Relaxed structures from a DFT study of interstitial H near the interface of SiO2 on Si(110)

They can include metastable forms and reference structures, such as a clean host or a free molecule. Learned potentials proposed many of the starting structures, and made any amorphous part.

A periodic cell (H7O73Si152, charge -1), relaxed in r2SCAN:
232
Lattice="10.8886 0 0 0 11.5491 0 -0.1241 0.8352 31.0585" pbc="T T T"
Si 1.519 4.094 0.521
Si 1.508 0.319 0.611
Si 7.937 2.157 0.609
Si 2.864 6.043 0.676
Si 7.96 6.08 0.657
Si 1.438 7.899 0.667
Si 2.729 9.868 0.7
Si 6.636 0.208 0.821
Si 2.915 2.203 0.757
Si 6.677 4.127 0.845
Si 8.076 9.923 0.804
Si 6.688 8.036 0.863
Si 9.507 2.195 2.422
Si 0.035 4.109 2.428
Si 0.021 0.295 2.489
Si 9.527 6.036 2.453
Si 0.001 7.955 2.548
Si 9.547 9.905 2.618
Si 4.072 6.035 2.692
Si 3.998 9.882 2.688
Si 5.355 0.247 2.753
Si 4.056 2.202 2.781
Si 5.404 4.113 2.777
Si 5.384 7.99 2.776
Si 8.192 2.189 4.442
Si 1.299 0.275 4.504
Si 1.293 4.118 4.469
Si 8.195 6.035 4.457
Si 1.305 7.958 4.527
Si 6.823 0.264 4.571
Si 2.643 2.198 4.613
Si 6.841 4.114 4.591
Si 2.66 6.036 4.554
Si 6.834 7.963 4.597
Si 2.644 9.892 4.576
Si 8.187 9.893 4.554
Si 9.505 2.186 6.412
Si 10.857 4.115 6.423
Si 9.504 6.04 6.426
Si 5.433 0.267 6.476
Si 10.862 0.265 6.452
Si 4.064 2.193 6.489
Si 5.44 4.112 6.483
Si 4.064 6.032 6.457
Si -0.026 7.959 6.468
Si 5.432 7.959 6.491
Si 4.063 9.889 6.466
Si 9.512 9.888 6.488
Si 8.145 2.186 8.35
Si 1.352 0.261 8.375
Si 6.78 0.262 8.403
Si 2.71 2.188 8.405
Si 1.344 4.11 8.354
Si 6.784 4.11 8.404
Si 2.713 6.033 8.385
Si 8.14 6.038 8.357
Si 1.354 7.959 8.385
Si 6.777 7.96 8.421
Si 2.717 9.885 8.401
Si 8.139 9.885 8.4
Si 4.062 2.183 10.329
Si 9.51 2.179 10.274
Si -0.018 4.109 10.281
Si 5.426 4.108 10.323
Si 4.068 6.035 10.314
Si 9.513 6.036 10.273
Si -0.009 7.958 10.312
Si 4.066 9.882 10.339
Si 9.515 9.88 10.311
Si -0.013 11.804 10.3
Si 5.426 11.809 10.33
Si 5.429 7.96 10.354
Si 2.687 2.179 12.237
Si 8.158 2.177 12.205
Si 1.338 4.113 12.216
Si 6.8 4.107 12.228
Si 2.704 6.034 12.229
Si 8.161 6.035 12.201
Si 8.165 9.88 12.24
Si 1.335 11.796 12.239
Si 6.797 11.798 12.244
Si 1.341 7.958 12.254
Si 6.8 7.96 12.278
Si 2.706 9.879 12.268
Si 4.08 2.164 14.129
Si 9.529 2.188 14.115
Si -0.009 4.106 14.143
Si 5.421 4.093 14.134
Si 4.081 6.038 14.139
Si 9.511 6.037 14.122
Si -0.017 7.957 14.188
Si 5.429 7.959 14.212
Si 4.063 9.87 14.207
Si 9.509 9.879 14.175
Si -0.011 11.806 14.174
Si 5.428 11.797 14.164
Si 1.405 4.073 16.028
Si 6.81 4.064 16.019
Si 2.699 6.017 16.031
Si 8.093 6.029 15.991
Si 2.77 2.159 16.064
Si 8.24 2.177 16.06
Si 1.315 7.94 16.146
Si 2.692 9.855 16.146
Si 8.087 9.891 16.058
Si 1.373 11.81 16.094
Si 6.8 11.848 16.072
Si 6.723 7.963 16.197
Si 9.533 5.908 17.808
Si 0.065 4.023 17.932
Si 9.45 9.947 17.946
Si 4.136 2.164 17.999
Si 5.482 4.088 17.963
Si 4.038 5.951 17.953
Si 10.692 7.935 17.983
Si -0.01 11.805 17.995
Si 5.444 11.758 18.003
Si 3.99 9.935 18.14
Si 9.386 2.095 18.152
Si 5.293 7.908 18.166
H 8.288 1.083 18.513
O 8.549 5.703 19.136
H 3.234 2.197 19.191
O 6.434 4.117 19.31
O 0.981 4.29 19.318
O 3.098 5.89 19.302
O 8.53 10.07 19.325
O 0.889 11.59 19.377
O 6.287 11.582 19.409
O 8.879 3.047 19.451
O 3.137 10.236 19.537
O 6.083 7.65 19.618
Si 7.972 4.324 19.77
Si 1.894 5.294 20.192
Si 7.437 10.819 20.242
Si 0.293 7.904 20.271
Si 1.775 10.641 20.336
O 1.051 6.548 20.776
O 1.055 9.257 20.762
H 9.858 7.914 20.928
Si 6.134 8.172 21.139
O 6.75 9.66 21.151
O 8.083 11.888 21.277
O 8.031 4.474 21.356
O 2.515 4.502 21.454
O 1.976 11.46 21.718
O 4.646 8.241 21.801
O 6.981 7.204 22.155
O 3.141 2.098 22.381
O 4.976 4.012 22.391
Si 3.379 3.694 22.518
Si 7.713 0.848 22.762
O 6.663 2.068 22.77
Si 8.683 4.676 22.787
Si 2.096 0.984 22.915
O 9.213 6.21 22.96
O 9.918 3.7 23.117
Si 8.092 7.321 23.342
O 0.725 1.726 23.378
Si 6.107 3.436 23.414
Si 4.446 8.359 23.399
O 9.059 1.242 23.544
O 8.407 8.914 23.486
O 6.987 11.214 23.565
O 7.389 4.377 23.746
O 3.181 9.276 23.765
Si 10.21 2.307 23.897
O 2.935 4.062 24.047
O 4.136 6.879 24.01
O 5.798 8.974 24.067
Si 7.206 9.769 24.204
O 2.66 11.781 24.245
H 0.366 9.198 24.536
O 0.768 10.062 24.641
O 5.33 3.241 24.838
Si 2.367 10.269 24.751
O 7.782 6.922 24.908
Si 3.889 3.796 25.336
O 10.124 2.599 25.505
Si 3.613 6.7 25.534
O 2.006 6.961 25.626
O 7.582 9.995 25.763
O 10.289 7.199 25.924
O 9.081 4.93 26.131
O 4.003 5.231 26.094
Si 8.807 6.524 26.098
H 6.632 0.755 26.341
O 3.238 2.686 26.298
O 2.861 10.032 26.287
O 4.359 7.844 26.387
Si 9.469 3.468 26.703
Si 0.812 7.047 26.71
Si 6.75 10.924 26.808
O 5.299 10.281 26.996
Si 4.059 9.28 27.071
O 8.136 2.821 27.378
O 8.161 7.07 27.471
O 1.365 1.304 27.577
Si 2.642 2.277 27.726
O 0.881 5.76 27.661
O 1.037 8.304 27.688
O 10.486 3.583 27.966
O 7.474 10.88 28.255
O 9.86 12.028 28.353
O 2.176 3.625 28.504
O 9.694 9.425 28.487
O 3.739 1.481 28.616
Si 0.794 4.462 28.593
O 3.842 8.899 28.636
Si 7.456 3.36 28.749
O 7.372 4.959 28.701
O 5.936 2.833 28.834
Si 7.416 6.557 28.798
Si 0.366 9.179 28.85
Si 0.537 12.123 28.752
O 5.906 7.146 28.869
O 1.114 10.616 28.925
Si 8.935 10.8 28.887
Si 4.752 7.995 29.633
Si 4.811 2.053 29.681
O 8.306 2.914 30.07
O 0.549 4.863 30.143
O 8.293 6.977 30.107
O 0.67 1.334 30.178
O 0.475 8.505 30.312
O 3.759 6.988 30.427
O 5.532 0.886 30.536
O 8.87 10.865 30.496
H 3.542 10.704 30.613
O 4.016 3.033 30.696
O 5.508 8.993 30.652
H 5.599 5.034 30.769

A periodic cell (H7O73Si152, charge +1), relaxed in r2SCAN:
232
Lattice="10.8886 0 0 0 11.5491 0 -0.1241 0.8352 31.0585" pbc="T T T"
Si 1.535 4.059 0.541
Si 1.534 0.309 0.592
Si 7.943 2.154 0.624
Si 7.972 6.074 0.631
Si 1.451 7.887 0.638
Si 2.863 6.02 0.681
Si 2.743 9.855 0.691
Si 6.647 0.205 0.838
Si 2.936 2.186 0.785
Si 6.685 4.125 0.839
Si 6.709 8.033 0.845
Si 8.093 9.929 0.787
Si 9.511 2.185 2.434
Si 0.034 4.099 2.434
Si 9.53 6.028 2.442
Si 0.025 0.285 2.469
Si 0.005 7.946 2.526
Si 9.552 9.896 2.611
Si 4.071 6.031 2.699
Si 4.002 9.872 2.686
Si 5.36 0.234 2.767
Si 4.073 2.193 2.803
Si 5.408 4.112 2.773
Si 5.392 7.984 2.762
Si 8.185 2.182 4.449
Si 8.192 6.03 4.449
Si 1.294 0.268 4.492
Si 1.289 4.114 4.476
Si 1.298 7.952 4.516
Si 8.185 9.884 4.549
Si 6.823 0.255 4.581
Si 2.637 2.192 4.619
Si 6.838 4.11 4.59
Si 2.653 6.032 4.558
Si 6.829 7.957 4.593
Si 2.637 9.884 4.568
Si 10.85 0.261 6.444
Si 9.495 2.183 6.421
Si 10.845 4.112 6.429
Si 9.493 6.037 6.422
Si 5.418 0.263 6.477
Si 4.05 2.189 6.499
Si 5.424 4.109 6.478
Si 4.05 6.029 6.462
Si 5.418 7.956 6.483
Si 10.851 7.955 6.459
Si 4.049 9.885 6.462
Si 9.502 9.883 6.488
Si 8.118 6.037 8.349
Si 1.329 0.259 8.373
Si 6.76 0.262 8.404
Si 2.687 2.186 8.416
Si 8.123 2.185 8.355
Si 1.323 4.109 8.368
Si 6.764 4.109 8.399
Si 2.691 6.031 8.388
Si 1.333 7.958 8.38
Si 6.756 7.958 8.416
Si 2.694 9.884 8.393
Si 8.117 9.883 8.397
Si 4.033 2.187 10.347
Si 9.482 2.181 10.286
Si 5.401 4.106 10.317
Si 10.838 4.11 10.295
Si 4.041 6.03 10.319
Si 9.484 6.039 10.269
Si -0.04 7.961 10.305
Si 5.398 7.959 10.345
Si 4.04 9.885 10.33
Si 9.479 9.881 10.316
Si 5.396 11.812 10.325
Si 10.84 11.806 10.296
Si 8.124 2.174 12.222
Si 1.29 4.115 12.243
Si 6.771 4.105 12.224
Si 2.665 6.026 12.231
Si 8.124 6.039 12.193
Si 1.319 7.962 12.238
Si 2.665 9.896 12.248
Si 8.121 9.882 12.248
Si 1.298 11.807 12.234
Si 6.752 11.808 12.244
Si 2.649 2.189 12.262
Si 6.753 7.957 12.277
Si 9.489 2.162 14.148
Si 5.391 4.091 14.128
Si 9.482 6.062 14.109
Si 4.002 2.196 14.19
Si 10.811 4.1 14.178
Si 4.018 6.013 14.155
Si -0.027 7.965 14.176
Si 5.333 7.967 14.182
Si 4.017 9.897 14.18
Si 9.481 9.872 14.176
Si -0.032 11.799 14.183
Si 5.371 11.827 14.157
Si 7.963 6.122 15.895
Si 6.787 4.088 16.013
Si 8.034 9.864 16.041
Si 8.181 2.158 16.091
Si 1.254 4.102 16.133
Si 2.663 5.982 16.083
Si 1.351 7.955 16.104
Si 1.375 11.805 16.094
Si 6.75 11.828 16.052
Si 2.723 2.211 16.184
Si 6.573 8.01 16.174
Si 2.715 9.881 16.151
Si 9.153 6.449 17.822
Si 9.394 9.841 17.924
Si 9.56 1.898 18.025
Si 5.57 4.129 17.995
Si 4.003 5.916 18.009
Si -0.056 7.969 17.996
Si 0.022 11.578 17.98
Si 5.473 11.777 18.013
Si 4.193 2.204 18.091
Si 0.002 3.786 18.134
Si 5.177 7.922 18.187
Si 3.984 9.978 18.165
O 9.483 4.782 18.387
H 8.694 1.978 19.238
O 6.796 4.185 19.163
O 8.154 6.51 19.168
H 3.342 2.236 19.32
O 3.016 5.771 19.319
O 8.56 10.004 19.341
O 6.49 11.673 19.305
O 0.926 4.136 19.422
O 0.83 11.428 19.405
Si 8.158 4.927 19.547
O 3.166 10.287 19.573
O 5.858 7.66 19.667
Si 7.468 10.79 20.24
Si 1.837 5.207 20.254
Si 0.301 7.878 20.318
Si 1.795 10.579 20.397
O 0.927 6.442 20.754
O 1.187 9.136 20.807
O 8.753 4.448 20.931
H 9.852 7.985 20.914
O 6.658 9.685 21.089
Si 6.028 8.201 21.17
O 8.152 11.824 21.275
O 2.421 4.463 21.536
O 1.925 11.417 21.756
O 4.57 8.299 21.866
O 6.932 7.208 22.108
O 4.926 3.946 22.226
O 3.11 2.042 22.359
Si 3.356 3.629 22.524
Si 8.865 4.709 22.541
O 6.636 2.018 22.626
Si 7.717 0.827 22.737
O 9.233 6.273 22.772
Si 2.072 0.951 22.95
O 9.997 3.747 23.133
Si 6.125 3.434 23.2
O 7.404 4.426 23.185
Si 8.071 7.296 23.288
O 0.705 1.706 23.375
O 9.025 1.324 23.51
Si 4.401 8.373 23.474
O 8.361 8.888 23.469
O 7.002 11.2 23.548
Si 10.213 2.328 23.909
O 3.131 9.269 23.856
O 4.123 6.869 24.026
O 3.02 3.996 24.066
O 5.776 8.983 24.094
Si 7.194 9.761 24.221
O 2.652 11.778 24.276
O 5.491 3.355 24.702
O 0.745 10.124 24.742
O 7.81 6.806 24.825
Si 2.349 10.287 24.845
H 0.286 9.3 24.921
Si 4.038 3.783 25.321
O 10.127 2.572 25.509
Si 3.622 6.666 25.56
O 2.01 6.857 25.66
O 7.588 9.999 25.766
O 10.287 7.145 25.89
O 9.061 4.872 26.113
O 4.097 5.21 26.088
Si 8.807 6.466 26.069
H 6.55 0.725 26.305
O 3.468 2.636 26.292
O 4.339 7.841 26.39
O 2.89 10.067 26.358
Si 9.476 3.429 26.723
Si 0.797 7.013 26.717
Si 6.751 10.921 26.825
Si 4.065 9.259 27.124
O 5.344 10.208 27.082
O 8.151 2.779 27.4
O 8.135 7.043 27.415
O 1.442 1.312 27.516
O 1.015 8.329 27.615
Si 2.73 2.277 27.682
O 0.814 5.787 27.737
O 10.517 3.547 27.957
O 7.525 10.966 28.239
O 9.929 12.06 28.334
O 2.229 3.656 28.382
O 9.712 9.463 28.48
O 3.76 1.473 28.639
Si 0.821 4.431 28.589
O 7.407 4.94 28.688
O 3.815 8.839 28.668
Si 0.615 12.138 28.705
Si 7.474 3.341 28.767
Si 7.423 6.539 28.774
Si 0.388 9.196 28.814
O 5.949 2.831 28.857
O 5.907 7.114 28.857
O 1.162 10.62 28.879
Si 8.981 10.855 28.879
Si 4.761 7.951 29.648
Si 4.824 2.053 29.705
O 0.765 1.351 30.131
O 8.324 2.904 30.09
O 8.302 6.975 30.078
O 0.595 4.767 30.153
O 0.513 8.504 30.267
O 3.79 6.938 30.458
O 8.899 10.916 30.49
O 5.536 0.884 30.562
O 5.522 8.971 30.641
H 3.57 10.693 30.615
O 4.021 3.038 30.708
H 5.61 5.015 30.761

A periodic cell (H7O73Si152, charge +1), relaxed in r2SCAN:
232
Lattice="10.8886 0 0 0 11.5491 0 -0.1241 0.8352 31.0585" pbc="T T T"
Si 1.527 4.099 0.529
Si 1.506 0.317 0.61
Si 7.931 2.158 0.623
Si 7.965 6.08 0.64
Si 2.87 6.049 0.673
Si 1.438 7.899 0.668
Si 2.727 9.868 0.7
Si 6.635 0.207 0.83
Si 2.91 2.2 0.762
Si 6.676 4.132 0.844
Si 8.076 9.925 0.804
Si 6.696 8.035 0.861
Si 9.507 2.197 2.429
Si 0.034 4.112 2.43
Si 9.525 6.036 2.448
Si 0.017 0.295 2.489
Si -0.001 7.954 2.549
Si 9.549 9.905 2.617
Si 4.073 6.038 2.693
Si 3.995 9.881 2.689
Si 5.348 0.247 2.758
Si 4.054 2.204 2.784
Si 5.402 4.116 2.777
Si 5.384 7.991 2.773
Si 8.186 2.19 4.446
Si 1.296 0.277 4.502
Si 1.29 4.121 4.47
Si 8.19 6.036 4.453
Si 1.301 7.958 4.528
Si 8.182 9.894 4.55
Si 6.819 0.265 4.57
Si 2.638 2.2 4.613
Si 6.837 4.115 4.592
Si 2.655 6.038 4.552
Si 6.83 7.965 4.596
Si 2.637 9.892 4.575
Si 10.854 0.267 6.449
Si 9.499 2.188 6.417
Si 10.848 4.118 6.421
Si 9.497 6.043 6.423
Si 5.425 0.268 6.471
Si 4.058 2.195 6.487
Si 5.432 4.115 6.484
Si 4.059 6.034 6.455
Si 5.424 7.962 6.486
Si 10.855 7.96 6.467
Si 4.056 9.891 6.465
Si 9.506 9.889 6.485
Si 1.335 4.113 8.35
Si 1.342 0.263 8.371
Si 6.772 0.264 8.396
Si 2.699 2.191 8.4
Si 8.133 2.189 8.353
Si 6.776 4.114 8.406
Si 2.703 6.035 8.381
Si 8.129 6.042 8.354
Si 1.345 7.96 8.384
Si 6.768 7.963 8.417
Si 2.704 9.887 8.399
Si 8.13 9.886 8.395
Si 4.051 2.187 10.323
Si 9.501 2.184 10.278
Si -0.032 4.115 10.274
Si 5.413 4.112 10.325
Si 4.055 6.037 10.312
Si 9.499 6.042 10.272
Si -0.019 7.96 10.311
Si 5.413 7.963 10.346
Si 4.053 9.885 10.337
Si 9.506 9.88 10.306
Si -0.027 11.807 10.296
Si 5.412 11.81 10.316
Si 2.672 2.185 12.229
Si 8.137 2.18 12.208
Si 1.323 4.118 12.206
Si 6.785 4.113 12.235
Si 2.691 6.038 12.229
Si 8.141 6.041 12.198
Si 8.153 9.878 12.232
Si 1.322 11.803 12.233
Si 6.786 11.795 12.223
Si 1.33 7.962 12.255
Si 6.779 7.967 12.272
Si 2.691 9.886 12.268
Si 4.065 2.167 14.119
Si 9.514 2.181 14.12
Si -0.035 4.112 14.132
Si 5.404 4.098 14.146
Si 4.071 6.05 14.139
Si 9.492 6.048 14.119
Si 5.412 11.805 14.13
Si -0.023 7.959 14.194
Si 5.41 7.974 14.208
Si 4.034 9.884 14.218
Si 9.492 9.871 14.17
Si -0.034 11.797 14.164
Si 1.447 4.08 15.967
Si 2.715 6.042 16.048
Si 8.062 6.046 15.985
Si 6.765 11.829 16.046
Si 2.765 2.145 16.06
Si 8.173 2.19 16.05
Si 6.764 4.095 16.065
Si 8.072 9.888 16.055
Si 1.338 11.821 16.086
Si 1.296 7.944 16.165
Si 6.691 7.977 16.198
Si 2.676 9.868 16.18
Si 9.504 5.923 17.787
Si 9.694 2.261 17.874
Si 0.17 4.182 17.88
Si 4.092 2.156 18.011
Si 5.425 4.082 18.008
Si 4.021 5.976 17.997
Si 10.688 7.94 18.03
Si 9.414 9.931 17.954
Si -0.01 11.754 18.026
Si 5.435 11.779 17.974
Si 5.288 7.928 18.174
Si 3.983 9.953 18.174
O 8.6 5.438 19.112
H 3.197 2.165 19.207
O 8.634 2.646 19.309
O 0.968 4.32 19.328
O 3.063 5.936 19.332
O 6.453 11.73 19.281
O 6.374 4.029 19.394
O 8.561 10.111 19.366
O 0.858 11.589 19.411
O 6.119 7.684 19.601
O 3.133 10.277 19.563
Si 7.911 4.175 19.785
H 8.453 1.923 19.962
Si 1.884 5.318 20.237
Si 7.428 10.863 20.227
Si 0.276 7.916 20.323
Si 1.774 10.652 20.379
O 1.01 6.547 20.818
O 1.063 9.258 20.778
H 9.833 7.952 20.956
Si 6.122 8.209 21.128
O 6.672 9.742 21.099
O 8.072 12.022 21.199
O 8.278 4.115 21.315
O 2.498 4.495 21.466
O 1.962 11.475 21.742
O 4.641 8.244 21.788
O 7.006 7.23 22.086
O 3.141 2.099 22.379
O 4.967 4.007 22.371
Si 3.372 3.692 22.537
Si 7.725 0.877 22.761
O 6.636 2.055 22.787
Si 8.744 4.621 22.781
O 9.199 6.176 22.797
Si 2.116 0.987 22.953
O 9.993 3.736 23.247
Si 8.12 7.296 23.286
O 0.747 1.72 23.423
Si 6.089 3.442 23.41
Si 4.459 8.356 23.401
O 8.443 8.887 23.439
O 9.083 1.289 23.491
O 7.062 11.172 23.477
O 7.379 4.4 23.636
O 3.215 9.293 23.77
Si 10.245 2.301 23.968
O 4.145 6.876 24
O 5.842 8.956 24.016
O 2.942 4.059 24.061
Si 7.251 9.743 24.177
O 2.705 11.781 24.257
O 0.79 10.096 24.6
H 0.345 9.256 24.73
O 5.344 3.274 24.841
O 7.847 6.867 24.84
Si 2.388 10.271 24.767
Si 3.895 3.805 25.361
Si 3.625 6.71 25.535
O 10.117 2.526 25.567
O 2.021 6.973 25.627
O 7.614 9.996 25.725
O 10.306 7.167 25.909
O 9.091 4.887 26.108
O 4.013 5.244 26.1
Si 8.829 6.486 26.082
H 6.675 0.752 26.288
O 3.256 2.684 26.308
O 2.857 10.019 26.299
O 4.389 7.86 26.36
Si 9.467 3.442 26.742
Si 0.826 7.032 26.715
Si 6.773 10.926 26.776
O 5.313 10.295 26.929
Si 4.082 9.287 27.065
O 8.128 2.806 27.399
O 8.149 7.042 27.43
O 1.371 1.297 27.573
O 0.901 5.738 27.648
Si 2.649 2.266 27.737
O 1.026 8.294 27.688
O 10.483 3.582 27.994
O 7.481 10.875 28.225
O 9.864 12.023 28.345
O 2.182 3.614 28.511
O 9.689 9.419 28.486
O 3.744 1.466 28.622
Si 0.805 4.456 28.607
O 3.873 8.91 28.624
O 7.376 4.954 28.697
Si 0.54 12.115 28.75
O 5.926 2.835 28.843
Si 7.447 3.355 28.768
Si 7.419 6.552 28.783
O 5.912 7.147 28.854
Si 0.361 9.173 28.854
O 1.114 10.607 28.919
Si 8.934 10.8 28.88
Si 4.766 7.997 29.63
Si 4.809 2.045 29.692
O 8.301 2.912 30.085
O 0.561 4.875 30.148
O 8.298 6.98 30.088
O 0.673 1.329 30.175
O 0.471 8.5 30.316
O 3.761 6.999 30.421
O 5.537 0.881 30.543
O 8.854 10.872 30.487
O 5.521 8.994 30.648
H 3.546 10.702 30.618
O 4.012 3.024 30.704
H 5.591 5.03 30.771

A periodic cell (H7O73Si152, charge +1), relaxed in r2SCAN:
232
Lattice="10.8886 0 0 0 11.5491 0 -0.1241 0.8352 31.0585" pbc="T T T"
Si 1.528 4.098 0.534
Si 1.504 0.316 0.606
Si 7.928 2.157 0.622
Si 7.962 6.08 0.639
Si 2.87 6.047 0.678
Si 1.441 7.898 0.669
Si 2.727 9.868 0.698
Si 6.633 0.206 0.83
Si 2.909 2.199 0.763
Si 6.674 4.132 0.844
Si 8.075 9.924 0.805
Si 6.692 8.035 0.858
Si 9.506 2.198 2.427
Si 0.032 4.114 2.431
Si 9.524 6.038 2.447
Si 0.016 0.296 2.486
Si -0.002 7.956 2.547
Si 9.547 9.907 2.617
Si 4.074 6.04 2.695
Si 3.995 9.882 2.687
Si 5.348 0.247 2.759
Si 4.055 2.204 2.785
Si 5.402 4.117 2.778
Si 5.384 7.993 2.773
Si 8.186 2.192 4.442
Si 1.296 0.279 4.498
Si 1.29 4.124 4.468
Si 8.19 6.039 4.451
Si 1.301 7.961 4.526
Si 8.182 9.897 4.55
Si 6.82 0.268 4.57
Si 2.637 2.203 4.612
Si 6.839 4.118 4.591
Si 2.655 6.041 4.552
Si 6.831 7.968 4.594
Si 2.637 9.895 4.573
Si 10.855 0.271 6.444
Si 9.5 2.192 6.41
Si 10.849 4.122 6.417
Si 9.498 6.047 6.421
Si 5.425 0.273 6.471
Si 4.059 2.2 6.485
Si 5.433 4.119 6.482
Si 4.06 6.039 6.452
Si 5.425 7.966 6.484
Si 10.855 7.965 6.464
Si 4.057 9.895 6.462
Si 9.508 9.894 6.482
Si 8.135 2.195 8.344
Si 1.336 4.12 8.345
Si 1.344 0.269 8.365
Si 6.774 0.27 8.395
Si 2.699 2.197 8.396
Si 6.778 4.12 8.403
Si 2.703 6.041 8.376
Si 8.132 6.048 8.352
Si 1.346 7.966 8.38
Si 6.77 7.969 8.412
Si 2.705 9.893 8.395
Si 8.131 9.893 8.391
Si 4.054 2.194 10.318
Si 9.503 2.192 10.265
Si -0.03 4.123 10.269
Si 5.414 4.12 10.321
Si 4.056 6.045 10.305
Si 9.5 6.049 10.272
Si -0.018 7.968 10.307
Si 5.415 7.969 10.339
Si 4.056 9.892 10.331
Si 9.509 9.889 10.299
Si -0.024 11.816 10.288
Si 5.413 11.817 10.315
Si 2.676 2.193 12.223
Si 8.138 2.191 12.19
Si 1.328 4.129 12.199
Si 6.784 4.12 12.233
Si 2.695 6.049 12.222
Si 8.142 6.05 12.201
Si 1.333 7.972 12.249
Si 8.151 9.886 12.22
Si 1.328 11.808 12.223
Si 6.789 11.805 12.222
Si 6.779 7.977 12.265
Si 2.697 9.894 12.262
Si 4.074 2.169 14.114
Si 9.519 2.188 14.09
Si -0.029 4.122 14.121
Si 5.398 4.113 14.146
Si 4.081 6.073 14.13
Si 9.498 6.058 14.12
Si -0.043 11.798 14.138
Si 5.422 11.811 14.139
Si -0.022 7.974 14.186
Si 5.419 7.995 14.205
Si 4.035 9.9 14.216
Si 9.484 9.878 14.156
Si 2.699 2.126 16.001
Si 8.239 2.179 16.043
Si 1.443 4.104 15.964
Si 6.827 4.076 16.015
Si 2.703 6.066 16.017
Si 8.093 6.064 16.01
Si 6.797 11.851 16.043
Si 8.091 9.9 16.058
Si 1.27 11.807 16.091
Si 1.291 7.97 16.158
Si 6.707 7.993 16.19
Si 2.668 9.893 16.17
Si 9.533 5.951 17.828
Si 0.185 4.188 17.876
Si 3.886 1.884 18.006
Si 9.64 2.33 17.956
Si 5.624 4.439 17.99
Si 3.984 6.111 17.972
Si 10.699 7.973 18.023
Si 9.41 9.954 17.975
Si 5.509 11.76 17.999
Si -0.061 11.812 18.06
H 4.454 3.341 18.214
Si 5.31 8.001 18.17
Si 3.977 9.991 18.165
O 8.58 2.78 19.145
H 3.025 1.94 19.219
O 8.656 5.54 19.175
O 1.032 4.325 19.3
O 3.109 5.943 19.338
O 6.44 11.719 19.344
O 6.416 4.235 19.391
O 8.517 10.073 19.361
O 0.868 11.598 19.401
O 6.096 7.676 19.596
O 3.145 10.314 19.558
Si 8.011 4.17 19.752
Si 1.913 5.325 20.235
Si 0.289 7.922 20.316
Si 7.436 10.844 20.281
Si 1.774 10.665 20.378
O 1.032 6.554 20.797
O 1.087 9.259 20.766
H 9.851 7.955 20.955
Si 6.108 8.181 21.137
O 6.641 9.71 21.11
O 8.306 4.125 21.303
O 8.105 11.887 21.31
O 2.527 4.506 21.463
O 1.958 11.478 21.742
O 4.622 8.202 21.79
O 6.998 7.201 22.086
O 3.123 2.1 22.371
O 4.978 3.982 22.368
Si 3.383 3.687 22.541
Si 7.725 0.836 22.809
O 6.638 2.022 22.795
Si 8.753 4.606 22.767
O 9.204 6.169 22.81
Si 2.107 0.986 22.96
O 9.997 3.725 23.261
Si 8.111 7.276 23.288
O 0.739 1.704 23.438
Si 6.104 3.416 23.406
Si 4.443 8.331 23.402
O 8.419 8.871 23.443
O 9.065 1.276 23.563
O 7.389 4.38 23.628
O 7.032 11.168 23.578
O 3.201 9.275 23.764
Si 10.238 2.292 23.987
O 4.127 6.854 24.007
O 5.825 8.925 24.02
O 2.952 4.053 24.063
Si 7.232 9.712 24.205
O 2.711 11.771 24.252
O 0.786 10.097 24.597
H 0.337 9.257 24.717
O 5.353 3.266 24.84
O 7.834 6.851 24.844
Si 2.385 10.263 24.761
Si 3.906 3.795 25.362
Si 3.618 6.694 25.545
O 10.141 2.532 25.589
O 2.015 6.954 25.635
O 7.595 9.914 25.764
O 10.298 7.166 25.912
O 9.089 4.884 26.123
O 4.015 5.23 26.111
Si 8.822 6.48 26.083
H 6.711 0.71 26.29
O 3.26 2.675 26.31
O 2.852 10.009 26.294
O 4.381 7.849 26.366
Si 0.816 7.026 26.717
Si 9.469 3.44 26.752
Si 6.775 10.887 26.791
O 5.299 10.293 26.949
Si 4.073 9.278 27.067
O 8.126 2.801 27.402
O 8.144 7.039 27.433
O 1.367 1.295 27.574
Si 2.645 2.264 27.736
O 0.884 5.737 27.66
O 1.027 8.29 27.687
O 10.472 3.577 28.017
O 7.474 10.847 28.247
O 9.859 12.013 28.347
O 2.177 3.613 28.509
O 9.691 9.409 28.495
O 3.735 1.464 28.63
Si 0.798 4.453 28.614
O 3.86 8.899 28.628
O 7.369 4.95 28.706
Si 0.536 12.111 28.748
O 5.922 2.83 28.845
Si 7.444 3.351 28.767
Si 7.415 6.548 28.784
O 5.909 7.144 28.86
Si 0.365 9.168 28.854
O 1.114 10.605 28.922
Si 8.934 10.787 28.888
Si 4.76 7.993 29.631
Si 4.804 2.043 29.693
O 8.296 2.908 30.087
O 8.295 6.978 30.09
O 0.668 1.326 30.175
O 0.562 4.873 30.158
O 0.48 8.494 30.317
O 3.761 6.992 30.428
O 5.531 0.88 30.548
O 8.864 10.868 30.496
H 3.547 10.703 30.616
O 4.011 3.026 30.707
O 5.513 8.993 30.65
H 5.587 5.03 30.774
